Relaxed structures from a DFT study of an O vacancy near the interface of amorphous HfO2 on amorphous InGaZn4O7

They can include metastable forms and reference structures, such as a clean host or a free molecule. Learned potentials proposed many of the starting structures, and made any amorphous part.

A reaction's end (Ga11HHf40In11O156Zn44, charge +1), relaxed in r2SCAN:
263
Lattice="11 0 0 0 11 0 0 0 26.5684" pbc="T T T"
O 4.365 8.647 0.031
O 2.966 6.463 0.638
O 10.925 7.079 0.586
In 1.495 2.527 0.829
O 6.765 8.949 0.916
O 9.716 9.476 0.881
Zn 7.332 7.097 1.146
Zn 0.109 10.803 1.072
O 1.917 10.021 1.179
O 6.178 5.539 1.324
Zn 5.914 1.802 1.421
O 1.317 4.485 1.444
Zn 2.885 8.378 1.406
O 5.231 10.97 1.537
In 7.976 10.497 1.614
O 10.873 1.58 1.999
Zn 4.425 6.005 1.967
Zn 3.361 0.072 2.078
Zn 10.155 7.903 2.209
O 7.811 1.438 2.321
O 2.632 1.847 2.45
Zn 5.54 9.137 2.541
O 5.402 3.237 2.581
O 8.908 4.128 2.678
Zn 6.931 4.356 2.708
Ga 9.308 2.364 2.773
O 8.412 7.256 2.8
O 4.211 7.811 2.829
Zn 1.465 5.179 3.199
O 3.45 5.424 3.597
O 0.115 6.511 3.648
O 7.048 9.949 3.592
Zn 0.994 1.842 3.708
In 3.737 3.216 3.733
O 10.278 9.184 3.901
O 3.978 10.577 3.953
In 9.039 5.712 4.134
Zn 5.775 0.251 4.362
O 1.72 3.533 4.414
O 9.982 1.879 4.503
O 2.192 8.366 4.539
Zn 8.218 8.723 4.516
O 7.091 4.877 4.627
Ga 3.606 7.041 4.602
Zn 10.158 10.944 4.732
Ga 0.411 7.957 4.769
O 5.021 2.062 5.028
O 1.284 0.305 5.079
Ga 2.753 10.037 5.151
Zn 6.371 3.357 5.48
O 8.28 7.198 5.681
O 5.066 7.399 5.663
Zn 1.058 4.699 5.903
O 10.059 4.965 5.861
Zn 9.574 3.071 6.103
Zn 6.524 6.146 6.094
O 8.895 10.369 6.091
O 2.4 6.107 6.237
O 6.013 10.847 6.359
Ga 1.192 1.359 6.635
O 0.102 7.937 6.571
O 7.781 2.414 6.715
Zn 5.374 8.984 6.73
Zn 4.685 1.302 6.769
Ga 7.695 0.497 6.925
O 0.482 3.011 6.912
O 5.354 4.512 6.871
O 3.309 9.499 6.863
In 9.473 6.577 7.334
O 2.86 1.133 7.39
Zn 10.221 9.571 7.377
Zn 3.711 5.302 7.478
Zn 1.996 7.671 7.547
O 0.079 0.33 7.688
O 7.636 5.525 7.968
O 6.355 8.343 8.331
In 6.587 3.66 8.416
O 5.239 2.023 8.498
Ga 2.679 10.469 8.456
O 7.705 0.272 8.738
Zn 0.655 3.894 8.712
O 10.702 5.579 8.73
O 9.413 8.395 8.749
O 3.491 6.91 8.832
O 1.45 9.116 8.809
O 2.619 4.158 8.875
Zn 3.325 2.368 9.208
Ga 0.244 0.938 9.433
Zn 4.647 8.364 9.434
Zn 5.756 0.551 9.623
In 6.75 6.465 9.602
O 4.206 10.257 9.584
O 2.05 0.786 9.82
O 10.692 2.612 9.813
In 7.72 9.352 9.793
O 5.353 4.903 10.022
In 10.961 8.955 10.315
Zn 8.28 1.361 10.423
O 7.377 3.127 10.402
In 3.297 5.522 10.444
O 10.109 10.892 10.379
Ga 10.298 5.924 10.466
O 6.066 8.008 10.843
O 8.444 6.13 10.875
O 4.083 2.104 11.037
O 0.561 7.119 11.062
O 6.916 10.993 11.093
Zn 5.582 3.365 11.361
O 8.951 8.878 11.498
In 3.334 10.994 11.524
Zn 8.427 4.275 11.632
O 10.428 4.561 11.726
Zn 10.784 2.636 11.774
O 1.589 9.804 11.917
O 2.298 4.602 12.074
O 3.723 6.902 12.087
Zn 2.078 7.965 12.168
Zn 9.422 10.639 12.246
O 9.092 1.613 12.29
Zn 2.755 2.675 12.4
Zn 8.307 7.396 12.541
Ga 5.181 7.959 12.554
O 4.716 9.745 12.579
Zn 6.383 10.789 12.943
O 1.027 1.828 12.981
Zn 0.58 5.455 13.066
O 5.15 4.021 13.163
O 6.552 7.044 13.415
O 3.724 0.948 13.46
O 8.186 4.117 13.56
Zn 3.493 5.129 13.612
Zn 1.049 10.879 13.693
O 6.546 1.622 13.784
O 1.396 7.129 13.77
Ga 8.275 2.283 13.857
O 9.553 6.679 13.875
O 10.212 9.989 13.883
Zn 6.484 5.102 13.969
Zn 10.751 8.137 14.319
O 7.157 9.604 14.298
O 2.962 3.218 14.397
O 10.944 4.281 14.637
Zn 4.084 10.274 14.601
Hf 4.814 2.242 14.683
O 4.522 8.229 14.738
O 2.184 9.744 14.884
Hf 1.147 2.705 14.993
O 9.312 1.535 15.182
Hf 9.281 5.267 15.323
O 3.113 5.769 15.438
Hf 2.583 7.727 15.411
Hf 8.742 10.339 15.38
Hf 6.506 7.858 15.532
O 0.982 0.878 15.637
O 7.26 5.906 15.606
O 4.772 0.695 16.029
O 5.114 3.779 16.041
O 0.644 7.953 16.149
O 8.465 8.356 16.122
O 8.201 3.774 16.233
O 7.54 0.469 16.569
O 10.247 10.007 16.635
O 1.856 3.306 16.82
Hf 1.311 10.274 16.867
O 5.379 6.567 17.026
O 5.878 9.099 17.046
Hf 3.396 4.643 17.116
O 9.807 6.025 17.112
Hf 8.743 2.081 17.215
O 2.898 8.761 17.192
Hf 6.604 4.725 17.368
Hf 10.096 8.03 17.454
Hf 5.839 0.067 17.683
O 1.949 0.657 18.139
O 10.265 3.512 18.068
Hf 4.465 7.924 18.198
O 10.15 1.03 18.305
O 7.251 2.858 18.331
O 2.979 6.221 18.344
Hf 0.917 2.284 18.525
O 4.894 4.272 18.5
O 0.353 9.363 18.641
O 7.688 5.838 18.754
O 8.766 8.656 18.937
O 7.478 0.254 19.038
O 4.674 9.888 18.99
O 5.101 1.483 19.225
O 2.314 3.787 19.225
Hf 9.584 5.111 19.171
O 0.273 6.788 19.298
Hf 9.359 10.605 19.573
O 5.608 7.41 19.858
Hf 4.19 3.216 20.074
Hf 1.842 5.649 20.085
Hf 7.203 1.984 20.307
Hf 7.654 7.64 20.262
O 8.647 3.635 20.381
Hf 1.064 8.751 20.372
O 0.613 1.982 20.529
Hf 4.351 10.968 20.601
O 2.739 7.529 20.669
O 10.941 4.657 20.751
O 2.406 10.236 20.831
O 8.975 1.117 20.856
O 8.977 6.38 20.935
O 10.885 10.331 21.048
O 5.9 3.423 21.105
O 3.315 1.671 21.161
O 3.531 4.918 21.246
O 8.384 9.512 21.325
O 6.159 0.529 21.453
Hf 9.998 2.738 21.567
Hf 4.684 7.389 21.703
Hf 1.571 0.766 21.92
O 4.781 9.43 21.897
O 10.996 7.914 22.007
O 6.757 7.946 22.156
O 1.404 5.864 22.36
Hf 10.21 5.878 22.455
O 7.854 2.541 22.687
O 5.702 5.9 22.706
Hf 6.675 10.016 22.674
O 1.684 3.016 22.916
Hf 9.932 9.866 22.855
O 10.8 1.123 23.001
Hf 6.523 4.069 22.962
Hf 2.849 4.513 23.134
O 10.295 3.927 23.221
O 1.145 9.711 23.34
O 8.276 5.494 23.437
O 3.571 7.508 23.426
Hf 1.525 7.665 23.488
O 4.605 3.463 23.61
O 8.323 10.894 23.576
O 2.557 0.746 23.777
O 8.937 8.257 23.801
Hf 7.118 7.081 24.094
O 5.746 0.611 24.262
Hf 0.433 2.452 24.534
O 10.953 6.723 24.501
O 6.182 8.93 24.492
Hf 7.741 1.505 24.648
Hf 4.101 1.86 24.833
O 2.472 5.662 24.799
Zn 9.106 4.173 24.907
O 7.155 3.59 24.963
H 10.428 9.809 24.955
O 9.501 2.13 25.191
Hf 1.962 10.406 25.234
O 5.625 6.15 25.286
O 1.973 8.344 25.378
O 2.352 2.862 25.508
Hf 3.913 7.129 25.456
O 10.976 4.137 25.736
Hf 9.822 8.06 25.696
O 3.737 0.088 25.89
O 8.195 6.994 25.933
O 0.771 0.849 26.011
Hf 5.623 10.181 26.06
O 7.325 0.383 26.329
Zn 5.911 4.401 26.281
O 5.091 2.621 26.387
Hf 1.103 5.67 26.388

A reaction's end (Ga11HHf40In11O156Zn44, charge +1), relaxed in r2SCAN:
263
Lattice="11 0 0 0 11 0 0 0 26.5684" pbc="T T T"
O 3.015 6.472 0.504
O 10.996 6.975 0.526
O 9.751 9.421 0.831
In 1.272 2.566 0.856
O 6.564 8.874 0.852
Zn 7.413 7.112 1.087
O 1.912 9.933 1.177
Zn 0.1 10.744 1.279
O 1.436 4.521 1.395
O 6.261 5.56 1.374
Zn 5.934 1.765 1.528
Zn 2.878 8.291 1.462
O 5.185 10.95 1.479
In 7.954 10.371 1.576
O 10.779 1.535 2.038
Zn 4.478 5.929 1.989
Zn 3.352 0.113 2.131
Zn 10.185 7.832 2.151
O 7.768 1.343 2.301
O 2.555 1.85 2.394
O 5.329 3.274 2.519
O 8.886 4.079 2.648
Zn 5.491 9.131 2.629
O 4.209 7.755 2.739
Ga 9.216 2.307 2.842
Zn 6.906 4.322 2.757
O 8.435 7.258 2.751
Zn 1.455 5.183 3.191
O 7.047 9.906 3.545
O 3.445 5.399 3.567
O 0.11 6.521 3.582
Zn 0.95 1.838 3.74
In 3.701 3.187 3.739
O 10.309 9.197 3.827
O 4.023 10.514 3.923
In 9.036 5.7 4.108
Zn 5.82 0.254 4.371
O 1.671 3.544 4.367
O 9.947 1.859 4.537
O 2.21 8.344 4.469
Zn 8.254 8.729 4.515
O 7.105 4.852 4.633
Ga 3.563 6.958 4.663
Ga 0.419 7.965 4.721
Zn 10.177 10.922 4.733
O 5.03 2.043 4.993
O 1.303 0.286 5.06
Ga 2.77 10.004 5.134
Zn 6.374 3.34 5.511
O 8.301 7.182 5.643
O 5.098 7.395 5.574
O 10.08 4.963 5.832
Zn 1.066 4.687 5.894
Zn 9.582 3.077 6.131
Zn 6.537 6.138 6.09
O 8.894 10.315 6.059
O 2.443 6.096 6.191
O 6.028 10.836 6.343
O 0.137 7.929 6.532
Ga 1.206 1.342 6.628
O 7.791 2.397 6.723
Zn 5.394 8.961 6.673
Zn 4.702 1.305 6.76
O 3.313 9.446 6.843
Ga 7.721 0.479 6.897
O 0.502 3.003 6.909
O 5.365 4.503 6.872
In 9.497 6.562 7.303
Zn 10.252 9.557 7.346
O 2.876 1.093 7.367
Zn 3.713 5.263 7.485
Zn 2.012 7.672 7.528
O 0.07 0.332 7.681
O 7.671 5.501 7.93
O 6.375 8.311 8.271
In 6.621 3.63 8.406
Ga 2.703 10.451 8.44
O 5.238 2.01 8.508
O 7.732 0.256 8.719
Zn 0.667 3.877 8.708
O 10.724 5.569 8.724
O 9.432 8.384 8.719
O 3.477 6.89 8.815
O 1.462 9.111 8.808
O 2.629 4.144 8.874
Zn 3.34 2.357 9.205
Zn 4.659 8.342 9.338
Ga 0.271 0.931 9.429
Zn 5.806 0.509 9.564
In 6.765 6.434 9.552
O 4.24 10.24 9.559
In 7.729 9.328 9.744
O 2.081 0.779 9.807
O 10.74 2.604 9.859
O 5.356 4.904 10.035
In 10.939 8.931 10.271
Zn 8.299 1.38 10.388
O 7.384 3.131 10.423
In 3.301 5.501 10.437
O 10.145 10.887 10.389
Ga 10.308 5.897 10.456
O 6.088 8.011 10.774
O 8.451 6.124 10.868
O 4.049 2.145 11.075
O 0.553 7.114 11.076
O 6.954 10.998 11.087
Zn 5.581 3.377 11.36
In 3.402 0.025 11.485
O 8.946 8.868 11.476
Zn 8.434 4.277 11.636
Zn 10.809 2.63 11.813
O 10.434 4.562 11.758
O 1.666 9.827 11.912
O 2.284 4.628 12.115
O 3.746 6.891 12.109
Zn 2.113 7.968 12.079
Zn 9.347 10.645 12.196
O 9.101 1.639 12.285
Zn 2.742 2.696 12.447
Ga 5.208 7.986 12.427
Zn 8.3 7.379 12.499
O 4.729 9.754 12.574
Zn 6.371 10.832 12.92
Zn 0.603 5.526 13.039
O 1.002 1.821 13.142
O 5.167 4.052 13.187
O 6.514 7.103 13.413
O 3.758 0.977 13.485
Zn 1.058 10.835 13.535
O 8.206 4.171 13.593
Zn 3.52 5.194 13.608
O 1.393 7.253 13.731
O 6.554 1.652 13.795
Ga 8.274 2.327 13.825
O 10.212 10.053 13.839
O 9.527 6.728 13.886
Zn 6.495 5.15 13.982
Zn 10.724 8.196 14.27
O 7.15 9.658 14.303
O 2.98 3.26 14.42
Zn 4.061 10.358 14.629
Hf 4.833 2.305 14.691
O 10.979 4.388 14.686
O 4.477 8.388 14.849
Hf 1.149 2.819 15.046
O 2.079 10 15.023
O 9.301 1.579 15.16
Hf 9.284 5.336 15.344
Hf 8.755 10.422 15.338
O 3.122 5.915 15.431
Hf 2.535 7.845 15.376
Hf 6.5 7.947 15.474
O 7.26 5.992 15.629
O 5.157 3.856 16.046
O 4.785 0.771 16.068
O 0.604 7.928 16.116
O 8.462 8.427 16.087
O 0.849 1.304 16.264
O 8.214 3.841 16.252
O 7.559 0.5 16.582
O 10.275 10.064 16.567
O 1.926 3.572 16.818
O 5.308 6.517 17.048
Hf 1.309 10.367 16.998
Hf 3.479 4.84 17.133
O 5.919 9.096 17.066
Hf 8.771 2.124 17.195
O 9.781 6.075 17.189
O 2.848 8.769 17.236
Hf 6.61 4.742 17.367
Hf 10.045 8.105 17.377
Hf 5.855 0.078 17.677
O 10.26 3.524 18.084
Hf 4.472 7.946 18.181
O 10.121 1.016 18.28
Hf 0.99 2.274 18.292
O 7.286 2.878 18.344
O 2.079 0.594 18.367
O 4.918 4.282 18.521
O 3.021 6.278 18.526
O 0.315 9.352 18.619
O 7.655 5.866 18.84
O 8.737 8.657 18.918
O 7.451 0.245 19.049
O 4.677 9.886 18.975
O 5.111 1.481 19.232
O 2.318 3.73 19.246
Hf 9.562 5.095 19.206
O 0.4 6.826 19.513
Hf 9.344 10.621 19.505
O 5.539 7.415 19.9
Hf 4.189 3.196 20.046
Hf 1.844 5.525 20.203
Hf 7.643 7.595 20.224
O 0.574 1.941 20.343
Hf 7.189 1.984 20.314
Hf 1.079 8.665 20.359
O 8.62 3.663 20.46
Hf 4.346 10.951 20.581
O 10.92 4.587 20.732
O 8.967 1.126 20.821
O 9.098 6.485 20.927
O 2.428 10.135 20.874
O 10.894 10.29 20.963
O 5.924 3.495 21.057
O 2.648 7.386 21.063
O 3.335 1.63 21.209
O 8.341 9.54 21.296
O 6.135 0.524 21.439
O 3.47 4.703 21.36
Hf 10.077 2.704 21.496
Hf 1.514 0.776 21.7
Hf 4.702 7.396 21.777
O 4.779 9.435 21.894
O 6.785 7.919 22.146
O 0.255 8.211 22.249
O 1.32 5.574 22.415
Hf 10.103 5.731 22.554
O 7.692 2.436 22.724
O 1.468 2.768 22.705
Hf 9.81 9.9 22.698
Hf 6.622 10.003 22.656
O 10.675 1.007 22.809
Hf 6.568 4.104 22.896
O 5.564 5.941 22.864
O 10.15 3.838 23.226
Hf 2.765 4.161 23.208
O 8.153 5.503 23.263
Hf 1.667 7.324 23.37
O 3.613 7.763 23.547
O 4.707 3.437 23.564
O 8.257 10.835 23.582
O 9.057 8.167 23.7
O 1.943 0.264 23.771
Hf 7.238 7.125 24.128
O 5.761 0.578 24.25
Hf 0.562 1.983 24.447
O 10.927 6.403 24.446
O 6.186 8.901 24.487
Hf 7.734 1.478 24.633
O 2.583 5.675 24.671
O 10.568 10.026 24.819
Hf 4.339 1.97 24.95
O 2.517 2.864 25.017
O 7.422 3.617 25.023
O 9.623 1.79 25.149
Zn 9.352 3.873 25.076
O 1.43 8.341 25.119
H 10.043 10.756 25.192
O 5.816 6.208 25.422
Hf 4.065 7.046 25.388
Hf 10.084 8.058 25.556
Hf 2.119 10.242 25.556
O 0.205 3.82 25.759
O 3.776 0.301 25.895
O 8.361 7.102 25.908
Hf 5.595 10.178 26.044
O 0.991 0.868 26.199
O 3.901 8.867 26.183
O 7.336 0.293 26.289
Hf 1.172 5.611 26.307
O 5.353 2.698 26.392
Zn 6.241 4.457 26.354
